Relaxed structures from a DFT study of O on Sb's site at the coherent twin boundary on (111) in GaSb (F-43m)

They can include metastable forms and reference structures, such as a clean host or a free molecule. Learned potentials proposed many of the starting structures, and made any amorphous part.

A guest at one site (Ga120OSb119, charge +1), relaxed in r2SCAN:
240
Lattice="13.009 -7.5107 0 0 15.0215 0 0 0 35.4334" pbc="T T T"
Ga 10.857 -3.765 -0.001
Ga 0.017 7.503 0
Ga 8.675 7.502 0
Ga 2.178 11.27 0
Sb 8.69 -0.009 2.647
Sb 6.522 -3.759 2.653
Sb 10.869 -3.773 2.662
Sb 0.015 -0.008 2.655
Sb 4.352 -0.011 2.652
Sb 2.182 3.748 2.653
Sb 6.522 3.748 2.652
Sb 10.853 3.743 2.653
Sb 0.03 7.496 2.662
Sb 4.351 7.503 2.655
Sb 8.676 7.493 2.662
Sb 2.186 11.273 2.662
Ga 6.524 -1.255 3.541
Ga 10.861 -1.263 3.523
Ga 4.353 2.495 3.518
Ga 8.686 2.49 3.541
Ga 10.855 6.249 3.531
Ga 0.021 10.007 3.526
Ga 4.353 10.009 3.531
Ga 8.691 10.002 3.526
Ga 2.184 -1.242 3.561
Ga 0.032 2.485 3.561
Ga 2.201 6.242 3.561
Ga 6.505 6.242 3.56
Sb 6.525 -1.258 6.202
Sb 10.864 -1.265 6.175
Sb 2.194 -1.233 6.23
Sb 0.051 2.479 6.231
Sb 4.364 2.488 6.183
Sb 8.688 2.489 6.202
Sb 2.214 6.227 6.231
Sb 6.501 6.228 6.229
Sb 10.862 6.246 6.185
Sb 0.029 10.005 6.18
Sb 4.358 10.003 6.185
Sb 8.695 9.995 6.18
Ga 10.868 -6.272 7.07
Ga 8.699 -2.521 7.055
Ga 6.51 1.249 7.098
Ga 10.87 1.239 7.055
Ga 0.019 4.997 7.069
Ga 8.696 4.998 7.077
Ga 2.194 8.746 7.07
Ga 6.525 8.746 7.069
Ga 0.025 12.51 7.069
Ga 4.357 12.504 7.078
Ga 2.244 1.269 7.178
Ga 4.36 4.935 7.178
Sb 4.354 -2.504 9.749
Sb 8.714 -2.54 9.726
Sb 10.892 1.232 9.726
Sb 0.014 4.999 9.742
Sb 8.682 4.991 9.749
Sb 2.209 8.742 9.744
Sb 10.878 8.737 9.744
Sb 6.526 8.752 9.74
Sb 0.019 12.503 9.74
Sb 6.55 1.225 9.793
Sb 2.296 1.284 9.912
Sb 4.371 4.878 9.912
Ga 6.558 -1.292 10.605
Ga 10.856 -1.263 10.625
Ga 0.037 2.497 10.611
Ga 8.733 2.476 10.605
Ga 2.191 6.228 10.612
Ga 10.854 6.233 10.623
Ga 6.51 6.257 10.633
Ga 0.037 9.999 10.624
Ga 4.364 10.014 10.623
Ga 8.703 9.987 10.624
Ga 2.171 13.763 10.633
Ga 4.521 2.395 11.09
O 4.853 2.205 13.068
Sb 6.524 -1.209 13.242
Sb 8.644 2.465 13.242
Sb 12.925 -5.038 13.264
Sb 10.849 -1.257 13.276
Sb 2.267 -1.092 13.266
Sb 13.002 2.581 13.272
Sb 6.416 6.092 13.266
Sb 2.151 6.346 13.264
Sb 10.827 6.27 13.272
Sb 4.32 10.02 13.273
Sb 8.603 9.98 13.272
Ga 4.498 0.411 13.914
Ga 6.229 3.409 13.915
Ga 10.759 -3.759 14.183
Ga 6.458 -3.721 14.166
Ga 8.694 -0.014 14.158
Ga 12.97 0.072 14.183
Ga 10.786 3.778 14.167
Ga 8.599 7.433 14.16
Ga 4.358 7.512 14.178
Ga 2.197 11.367 14.16
Ga 0.008 15 14.178
Ga 1.72 4.014 14.341
Sb 4.332 0.132 16.649
Sb 6.388 3.694 16.649
Sb 6.472 -3.724 16.81
Sb 10.789 -3.748 16.828
Sb 8.64 0.019 16.812
Sb 12.977 0.04 16.828
Sb 10.797 3.767 16.81
Sb 4.31 7.533 16.82
Sb 8.625 7.517 16.804
Sb 12.976 7.521 16.821
Sb 2.139 11.304 16.804
Sb 2.127 3.778 16.896
Ga 4.304 -2.408 17.601
Ga 8.574 4.986 17.601
Ga 8.632 -2.475 17.712
Ga 12.929 -2.459 17.721
Ga 2.15 1.238 17.687
Ga 6.469 1.272 17.709
Ga 10.795 1.271 17.712
Ga 4.338 5.029 17.687
Ga 12.969 5.019 17.703
Ga 2.146 8.796 17.702
Ga 6.473 8.79 17.703
Ga 10.8 8.764 17.703
Sb 4.309 -2.445 20.284
Sb 2.152 1.264 20.342
Sb 4.317 5.015 20.342
Sb 8.608 5.001 20.284
Sb 8.642 -2.488 20.361
Sb 12.976 -2.485 20.369
Sb 6.48 1.266 20.355
Sb 10.812 1.269 20.361
Sb 12.977 5.018 20.352
Sb 2.146 8.787 20.352
Sb 6.478 8.784 20.352
Sb 10.808 8.769 20.352
Ga 8.647 -4.992 21.243
Ga 12.984 -5.002 21.227
Ga 6.471 -1.236 21.237
Ga 10.805 -1.232 21.25
Ga 4.315 2.515 21.241
Ga 8.641 2.523 21.237
Ga 12.982 2.517 21.243
Ga 2.15 6.276 21.227
Ga 6.478 6.274 21.23
Ga 10.785 6.252 21.202
Ga 4.313 10.065 21.202
Ga 2.141 13.784 21.231
Sb 8.653 -4.997 23.893
Sb 12.991 -4.998 23.882
Sb 2.149 -1.241 23.883
Sb 6.48 -1.24 23.889
Sb 10.82 -1.24 23.899
Sb 4.316 2.515 23.892
Sb 8.65 2.519 23.889
Sb 12.99 2.515 23.893
Sb 2.151 6.27 23.882
Sb 6.486 6.27 23.883
Sb 10.807 6.26 23.865
Sb 4.318 10.043 23.865
Ga 6.485 -3.743 24.781
Ga 10.823 -3.748 24.781
Ga 4.314 0.011 24.784
Ga 8.649 0.013 24.779
Ga 12.993 0.011 24.781
Ga 2.148 3.766 24.78
Ga 6.483 3.768 24.783
Ga 10.82 3.765 24.781
Ga 4.318 7.533 24.761
Ga 8.653 7.519 24.779
Ga 12.98 7.514 24.761
Ga 2.151 11.278 24.779
Sb 4.327 7.522 27.44
Sb 12.995 7.514 27.439
Sb 10.832 -3.75 27.453
Sb 6.494 -3.749 27.454
Sb 4.325 0.006 27.456
Sb 8.661 0.007 27.452
Sb 13 0.006 27.453
Sb 2.156 3.763 27.453
Sb 6.494 3.763 27.456
Sb 10.831 3.762 27.454
Sb 8.663 7.515 27.451
Sb 2.16 11.273 27.451
Ga 8.664 -5.002 28.342
Ga 13 -5.005 28.341
Ga 2.155 -1.245 28.34
Ga 6.496 -1.246 28.345
Ga 10.832 -1.245 28.341
Ga 4.326 2.511 28.343
Ga 8.664 2.51 28.345
Ga 13.002 2.51 28.342
Ga 2.163 6.268 28.34
Ga 6.493 6.269 28.34
Ga 10.832 6.265 28.343
Ga 4.328 10.021 28.343
Sb 8.671 -5.007 30.997
Sb 13.006 -5.009 30.996
Sb 2.164 -1.25 30.995
Sb 6.505 -1.251 31
Sb 10.839 -1.251 30.996
Sb 4.334 2.505 30.997
Sb 8.672 2.503 31
Sb 2.168 6.263 30.996
Sb 6.501 6.262 30.995
Sb 10.84 6.26 30.998
Sb -0.001 10.016 30.997
Sb 4.335 10.015 30.998
Ga 4.335 -2.502 31.879
Ga 8.675 -2.505 31.886
Ga 2.168 1.253 31.882
Ga 6.504 1.253 31.882
Ga 10.844 1.251 31.885
Ga 0.001 5.007 31.878
Ga 4.336 5.008 31.882
Ga 8.671 5.009 31.879
Ga 2.168 8.766 31.887
Ga 6.504 8.764 31.885
Ga 10.839 8.762 31.887
Ga -0.001 12.519 31.885
Sb 4.344 -2.507 34.538
Sb 8.685 -2.511 34.545
Sb 2.175 1.248 34.541
Sb 6.511 1.248 34.541
Sb 10.853 1.245 34.545
Sb 0.008 5.003 34.538
Sb 4.343 5.003 34.541
Sb 8.679 5.002 34.538
Sb 2.177 8.764 34.547
Sb 6.511 8.76 34.544
Sb 10.844 8.755 34.547
Sb 0.006 12.514 34.544
Ga 6.514 -3.756 35.427
Ga 0.009 -0.004 35.427
Ga 4.344 -0.005 35.424
Ga 8.682 -0.005 35.423
Ga 10.847 3.749 35.427
Ga 2.176 3.752 35.424
Ga 6.513 3.752 35.424
Ga 4.345 7.506 35.428

A guest at one site (Ga120OSb119, charge +1), relaxed in r2SCAN:
240
Lattice="13.009 -7.5107 0 0 15.0215 0 0 0 35.4334" pbc="T T T"
Ga 13.005 -0.012 0
Ga 10.823 3.744 -0.001
Ga 8.654 7.5 0
Ga 6.492 11.268 0
Sb 12.988 7.498 2.647
Sb 10.825 -3.771 2.653
Sb 4.317 -0.014 2.652
Sb 8.654 -0.012 2.655
Sb 13.002 -0.021 2.662
Sb 2.147 3.744 2.652
Sb 6.487 3.744 2.653
Sb 10.809 3.735 2.662
Sb 4.318 7.499 2.655
Sb 8.64 7.493 2.662
Sb 2.148 11.259 2.653
Sb 6.483 11.27 2.662
Ga 12.994 -5.024 3.541
Ga 10.824 -1.266 3.531
Ga 4.317 2.492 3.517
Ga 12.988 2.488 3.526
Ga 10.818 6.245 3.523
Ga 4.317 10.006 3.531
Ga 8.649 10.003 3.526
Ga 2.146 13.764 3.541
Ga 6.486 -1.245 3.561
Ga 8.638 2.482 3.561
Ga 2.166 6.238 3.56
Ga 6.469 6.239 3.561
Sb 12.99 -5.025 6.203
Sb 10.816 -1.268 6.185
Sb 6.475 -1.237 6.23
Sb 4.305 2.485 6.182
Sb 8.618 2.477 6.231
Sb 12.982 2.48 6.18
Sb 2.167 6.225 6.229
Sb 6.454 6.223 6.231
Sb 10.814 6.243 6.175
Sb 4.31 10 6.185
Sb 8.64 10.001 6.18
Sb 2.144 13.76 6.203
Ga 8.645 -2.515 7.07
Ga 12.983 -2.516 7.078
Ga 2.161 1.246 7.098
Ga 10.81 1.236 7.07
Ga 8.651 4.994 7.069
Ga 12.98 4.986 7.056
Ga 2.145 8.743 7.069
Ga 6.476 8.743 7.07
Ga 10.809 8.747 7.056
Ga 4.313 12.501 7.078
Ga 6.426 1.266 7.178
Ga 4.31 4.931 7.178
Sb 8.648 -2.52 9.741
Sb 12.994 -2.522 9.749
Sb 10.799 1.223 9.744
Sb 8.652 4.995 9.742
Sb 12.962 4.969 9.726
Sb 2.141 8.749 9.741
Sb 6.459 8.74 9.744
Sb 10.784 8.741 9.726
Sb 4.313 12.514 9.749
Sb 2.117 1.222 9.794
Sb 6.371 1.283 9.912
Sb 4.296 4.876 9.912
Ga 12.942 -5.038 10.605
Ga 6.494 -1.26 10.632
Ga 10.821 -1.28 10.624
Ga 8.629 2.494 10.611
Ga 12.972 2.474 10.624
Ga 6.474 6.226 10.611
Ga 10.818 6.245 10.625
Ga 2.156 6.254 10.633
Ga 4.302 10.011 10.624
Ga 8.629 9.997 10.624
Ga 2.108 13.726 10.605
Ga 4.144 2.392 11.092
O 3.815 2.203 13.07
Sb 2.144 -1.211 13.243
Sb 0.023 2.461 13.243
Sb 8.673 -4.933 13.272
Sb 10.85 -1.245 13.273
Sb 6.401 -1.095 13.266
Sb 8.752 2.472 13.264
Sb 2.253 6.09 13.266
Sb 6.517 6.343 13.264
Sb 10.828 6.251 13.275
Sb 0.065 9.977 13.272
Sb 4.347 10.018 13.273
Ga 4.17 0.408 13.916
Ga 2.438 3.406 13.916
Ga 6.469 -3.657 14.161
Ga 10.889 -3.738 14.166
Ga 8.659 -0.024 14.177
Ga 10.917 3.75 14.184
Ga 0.068 7.431 14.161
Ga 4.309 7.51 14.177
Ga 12.982 7.494 14.159
Ga 8.707 7.578 14.184
Ga 2.208 11.298 14.166
Ga 6.947 4.011 14.341
Sb 4.336 0.129 16.649
Sb 2.28 3.69 16.649
Sb 6.529 -3.72 16.805
Sb 10.88 -3.746 16.81
Sb 0.027 0.015 16.812
Sb 8.7 0.008 16.82
Sb 10.888 3.759 16.829
Sb 0.043 7.514 16.804
Sb 4.357 7.53 16.82
Sb 8.7 7.549 16.829
Sb 2.196 11.295 16.81
Sb 6.541 3.776 16.896
Ga 4.362 -2.411 17.601
Ga 0.093 4.983 17.6
Ga 10.88 -6.242 17.713
Ga 8.707 -2.494 17.704
Ga 6.517 1.236 17.687
Ga 10.875 1.249 17.702
Ga 2.197 1.268 17.709
Ga 4.329 5.025 17.687
Ga 8.748 5.05 17.721
Ga 2.194 8.787 17.704
Ga 6.519 8.793 17.702
Ga 0.035 12.543 17.713
Sb 4.359 -2.448 20.285
Sb 6.516 1.261 20.342
Sb 0.06 4.998 20.284
Sb 4.351 5.012 20.342
Sb 10.865 -6.244 20.362
Sb 8.7 -2.495 20.352
Sb 2.188 1.263 20.355
Sb 10.869 1.255 20.352
Sb 8.7 5.022 20.369
Sb 2.19 8.781 20.352
Sb 6.522 8.785 20.351
Sb 0.025 12.531 20.362
Ga 8.693 -4.996 21.243
Ga 10.891 -1.261 21.203
Ga 2.195 -1.239 21.237
Ga 6.525 -1.241 21.231
Ga 0.026 2.52 21.237
Ga 4.353 2.513 21.241
Ga 8.692 2.506 21.228
Ga 2.188 6.271 21.23
Ga 6.517 6.274 21.228
Ga 10.87 6.276 21.25
Ga 0.02 10.026 21.243
Ga 4.354 10.062 21.203
Sb 8.686 -4.999 23.893
Sb 10.87 -1.254 23.866
Sb 2.188 -1.243 23.889
Sb 6.518 -1.244 23.884
Sb 0.017 2.516 23.889
Sb 4.351 2.512 23.892
Sb 8.686 2.51 23.883
Sb 2.182 6.267 23.883
Sb 6.517 6.267 23.883
Sb 10.856 6.267 23.898
Sb 0.015 10.021 23.893
Sb 4.35 10.04 23.866
Ga 6.516 -3.747 24.779
Ga 10.856 -3.749 24.781
Ga 0.018 0.01 24.779
Ga 4.352 0.008 24.783
Ga 8.696 0 24.761
Ga 2.183 3.765 24.784
Ga 6.518 3.763 24.78
Ga 10.853 3.76 24.781
Ga 0.014 7.516 24.779
Ga 4.348 7.53 24.761
Ga 8.683 7.518 24.781
Ga 2.182 11.275 24.781
Sb 8.683 0.001 27.439
Sb 4.342 7.519 27.439
Sb 6.509 -3.752 27.452
Sb 10.847 -3.752 27.454
Sb 0.008 0.004 27.452
Sb 4.344 0.003 27.456
Sb 2.175 3.76 27.456
Sb 6.512 3.76 27.453
Sb 10.846 3.758 27.453
Sb 0.006 7.512 27.452
Sb 8.678 7.514 27.453
Sb 2.175 11.27 27.454
Ga 8.677 -5.003 28.342
Ga 2.174 -1.249 28.345
Ga 6.515 -1.248 28.34
Ga 10.847 -1.249 28.343
Ga 0.006 2.507 28.345
Ga 4.343 2.508 28.343
Ga 8.68 2.502 28.341
Ga 2.177 6.266 28.34
Ga 6.507 6.265 28.34
Ga 10.847 6.263 28.342
Ga 0.006 10.016 28.342
Ga 4.342 10.018 28.344
Sb 13.005 -5.011 30.999
Sb 6.504 -1.253 30.995
Sb 10.838 -1.254 30.998
Sb 4.334 2.502 30.997
Sb 8.671 2.498 30.997
Sb 13.006 2.5 30.997
Sb 2.167 6.259 30.995
Sb 6.5 6.259 30.996
Sb 10.838 6.257 30.996
Sb 4.334 10.011 30.998
Sb 8.669 10.013 30.997
Sb 2.164 13.767 31
Ga 8.67 -2.506 31.885
Ga 13.007 -2.505 31.879
Ga 2.166 1.25 31.882
Ga 6.502 1.249 31.882
Ga 10.84 1.248 31.887
Ga 4.333 5.005 31.882
Ga 8.669 5.004 31.878
Ga 13.003 5.003 31.885
Ga 2.165 8.761 31.885
Ga 6.501 8.762 31.887
Ga 10.835 8.759 31.885
Ga 4.334 12.516 31.879
Sb 8.663 -2.51 34.544
Sb 12.999 -2.511 34.538
Sb 2.158 1.245 34.541
Sb 6.494 1.245 34.541
Sb 10.834 1.241 34.547
Sb 4.326 5.001 34.541
Sb 8.661 5 34.538
Sb 12.993 4.998 34.545
Sb 2.158 8.757 34.544
Sb 6.492 8.761 34.547
Sb 10.825 8.753 34.545
Sb 4.325 12.512 34.538
Ga 10.832 -3.764 35.427
Ga 4.326 -0.008 35.424
Ga 8.661 -0.006 35.428
Ga 2.157 3.749 35.424
Ga 6.495 3.749 35.424
Ga 4.326 7.503 35.427
Ga 12.997 7.504 35.423
Ga 2.156 11.263 35.427

A guest at one site (Ga120OSb119, charge +1), relaxed in r2SCAN:
240
Lattice="13.009 -7.5107 0 0 15.0215 0 0 0 35.4334" pbc="T T T"
Ga 10.858 -3.742 0.011
Ga 4.34 -0.021 0.011
Ga 8.673 0 0.003
Ga 2.152 3.769 0.011
Ga 10.821 3.763 0.011
Ga 4.337 7.511 0.003
Ga 8.67 7.49 0.011
Ga 2.188 11.274 0.011
Sb 6.483 -3.743 2.642
Sb 6.528 3.768 2.641
Sb 0.001 7.485 2.642
Sb 10.925 -3.924 2.658
Sb 4.149 0.013 2.658
Sb 8.673 0.001 2.653
Sb 2.087 3.586 2.657
Sb 10.946 3.912 2.658
Sb 4.338 7.51 2.653
Sb 8.862 7.522 2.658
Sb 2.065 11.422 2.658
O 0.001 0 3.267
Ga 8.663 -5 3.515
Ga 10.866 -1.345 3.521
Ga 6.412 -1.225 3.521
Ga 4.35 2.511 3.516
Ga 8.743 2.572 3.522
Ga 2.146 6.165 3.521
Ga 6.6 6.285 3.522
Ga 0.002 10.002 3.515
Ga 4.269 10.081 3.521
Ga 1.732 -0.999 3.56
Ga 0.002 1.999 3.56
Ga 11.28 6.512 3.56
Sb 8.682 -5.012 6.171
Sb 10.838 -1.266 6.169
Sb 2.114 -1.22 6.194
Sb 6.496 -1.241 6.168
Sb 0.002 2.439 6.194
Sb 4.331 2.499 6.172
Sb 8.689 2.506 6.169
Sb 2.174 6.245 6.168
Sb 6.516 6.27 6.169
Sb 10.898 6.291 6.193
Sb 0.002 10.023 6.171
Sb 4.324 10.017 6.169
Ga 4.321 -2.493 7.024
Ga 0.002 4.986 7.023
Ga 8.692 5.017 7.024
Ga 10.836 -6.255 7.128
Ga 8.665 -2.511 7.059
Ga 10.855 1.247 7.059
Ga 2.178 1.256 7.128
Ga 6.505 1.264 7.059
Ga 4.348 5 7.059
Ga 2.159 8.758 7.059
Ga 6.509 8.776 7.059
Ga 0.002 12.51 7.128
Sb 4.321 -2.494 9.707
Sb 8.666 -2.502 9.729
Sb 10.845 1.244 9.729
Sb 6.511 1.258 9.729
Sb 0.001 4.988 9.707
Sb 4.346 5.009 9.729
Sb 8.69 5.017 9.707
Sb 2.167 8.755 9.729
Sb 6.5 8.769 9.729
Sb 10.836 -6.255 9.781
Sb 2.176 1.255 9.781
Sb 0.001 12.51 9.781
Ga 8.659 -4.999 10.634
Ga 2.171 -1.254 10.645
Ga 10.845 -1.263 10.609
Ga 6.495 -1.25 10.609
Ga 0 2.506 10.645
Ga 4.351 2.511 10.634
Ga 8.681 2.511 10.609
Ga 2.165 6.248 10.61
Ga 6.516 6.261 10.609
Ga 10.839 6.257 10.645
Ga 0.001 9.997 10.634
Ga 4.329 10.022 10.609
Sb 8.669 -5.003 13.282
Sb 2.173 -1.253 13.29
Sb 6.502 -1.252 13.263
Sb 10.846 -1.256 13.263
Sb 0.002 2.507 13.29
Sb 4.345 2.507 13.282
Sb 8.677 2.508 13.263
Sb 2.168 6.255 13.263
Sb 6.512 6.259 13.263
Sb 10.84 6.258 13.29
Sb 0.002 10.007 13.282
Sb 4.336 10.019 13.263
Ga 8.674 0 14.14
Ga 4.338 7.511 14.14
Ga 6.5 -3.752 14.158
Ga 10.838 -3.753 14.162
Ga 0.002 0 14.163
Ga 4.342 0.002 14.162
Ga 2.174 3.757 14.162
Ga 6.512 3.759 14.158
Ga 10.843 3.751 14.162
Ga 0.002 7.504 14.158
Ga 8.67 7.513 14.162
Ga 2.17 11.261 14.162
Sb 6.502 -3.753 16.811
Sb 10.84 -3.754 16.815
Sb 0.001 0 16.816
Sb 4.339 0.001 16.815
Sb 8.673 0 16.799
Sb 2.171 3.757 16.815
Sb 6.508 3.758 16.811
Sb 10.841 3.754 16.815
Sb 0.001 7.508 16.811
Sb 4.337 7.511 16.799
Sb 8.672 7.512 16.815
Sb 2.169 11.264 16.815
Ga 10.84 -6.258 17.696
Ga 4.335 -2.503 17.697
Ga 8.67 -2.501 17.692
Ga 10.84 1.249 17.692
Ga 2.169 1.253 17.696
Ga 6.508 1.253 17.692
Ga 0 5.006 17.697
Ga 4.339 5.01 17.692
Ga 8.674 5.008 17.697
Ga 2.169 8.759 17.692
Ga 6.501 8.763 17.692
Ga 0 12.517 17.696
Sb 8.672 -2.502 20.347
Sb 6.506 1.252 20.347
Sb 10.84 1.251 20.347
Sb 4.337 5.009 20.347
Sb 2.169 8.761 20.347
Sb 6.503 8.763 20.347
Sb 10.84 -6.258 20.351
Sb 4.336 -2.503 20.351
Sb 2.169 1.252 20.351
Sb 0 5.007 20.351
Sb 8.673 5.008 20.351
Sb 0 12.518 20.351
Ga 8.67 -5.006 21.228
Ga 2.168 -1.252 21.232
Ga 6.504 -1.251 21.231
Ga 10.84 -1.252 21.231
Ga -0.001 2.504 21.232
Ga 4.337 2.505 21.229
Ga 8.672 2.503 21.231
Ga 2.168 6.259 21.231
Ga 6.504 6.26 21.231
Ga 10.84 6.259 21.232
Ga -0.001 10.012 21.229
Ga 4.335 10.014 21.231
Sb 8.67 -5.006 23.884
Sb 2.168 -1.252 23.887
Sb 6.504 -1.251 23.886
Sb 10.839 -1.251 23.886
Sb -0.001 2.505 23.887
Sb 4.337 2.505 23.884
Sb 8.671 2.503 23.886
Sb 2.168 6.26 23.886
Sb 6.502 6.26 23.886
Sb 10.838 6.259 23.887
Sb -0.001 10.012 23.884
Sb 4.335 10.014 23.886
Ga 13.007 -7.511 24.766
Ga 6.501 -3.755 24.772
Ga 10.837 -3.754 24.77
Ga 4.337 0.001 24.77
Ga 8.671 0 24.774
Ga 13.007 -0.001 24.772
Ga 2.168 3.756 24.77
Ga 6.504 3.756 24.772
Ga 10.839 3.753 24.77
Ga 4.334 7.511 24.774
Ga 8.669 7.512 24.77
Ga 2.166 11.264 24.77
Sb 6.501 -3.753 27.449
Sb 10.836 -3.75 27.446
Sb -0.001 0.001 27.44
Sb 4.341 0.001 27.446
Sb 8.672 0.001 27.449
Sb 2.171 3.761 27.446
Sb 6.507 3.758 27.449
Sb 10.838 3.751 27.446
Sb -0.001 7.508 27.449
Sb 4.336 7.512 27.449
Sb 8.666 7.512 27.446
Sb 2.17 11.261 27.446
Ga 8.67 -5.005 28.328
Ga 2.171 -1.252 28.313
Ga 6.508 -1.251 28.34
Ga 10.839 -1.248 28.34
Ga 0 2.508 28.313
Ga 4.338 2.506 28.328
Ga 8.671 2.502 28.34
Ga 2.169 6.263 28.34
Ga 6.501 6.26 28.34
Ga 10.838 6.258 28.313
Ga 0 10.013 28.328
Ga 4.338 10.013 28.34
Sb 8.659 -5 30.985
Sb 2.178 -1.258 30.968
Sb 6.51 -1.254 30.997
Sb 10.839 -1.245 30.997
Sb -0.001 2.517 30.968
Sb 4.348 2.511 30.985
Sb 8.666 2.499 30.997
Sb 2.168 6.266 30.997
Sb 6.497 6.257 30.997
Sb 10.829 6.252 30.968
Sb -0.001 10 30.985
Sb 4.341 10.01 30.997
Ga 10.84 -6.258 31.811
Ga 2.168 1.252 31.811
Ga 0 12.518 31.812
Ga 4.343 -2.507 31.87
Ga 8.68 -2.502 31.89
Ga 6.501 1.245 31.89
Ga 10.836 1.259 31.891
Ga 0 5.016 31.87
Ga 4.328 5.008 31.89
Ga 8.665 5.004 31.87
Ga 2.172 8.77 31.89
Ga 6.508 8.755 31.89
Sb 10.783 -6.226 34.491
Sb 4.341 -2.506 34.527
Sb 2.225 1.285 34.491
Sb 0 5.013 34.527
Sb 8.668 5.004 34.527
Sb 0 12.452 34.491
Sb 8.679 -2.506 34.551
Sb 6.499 1.247 34.551
Sb 10.839 1.258 34.552
Sb 4.329 5.005 34.551
Sb 2.169 8.769 34.551
Sb 6.509 8.758 34.551
Ga 0 0 34.906
Ga 6.507 -3.756 35.426
Ga 6.503 3.754 35.425
Ga 0 7.513 35.426
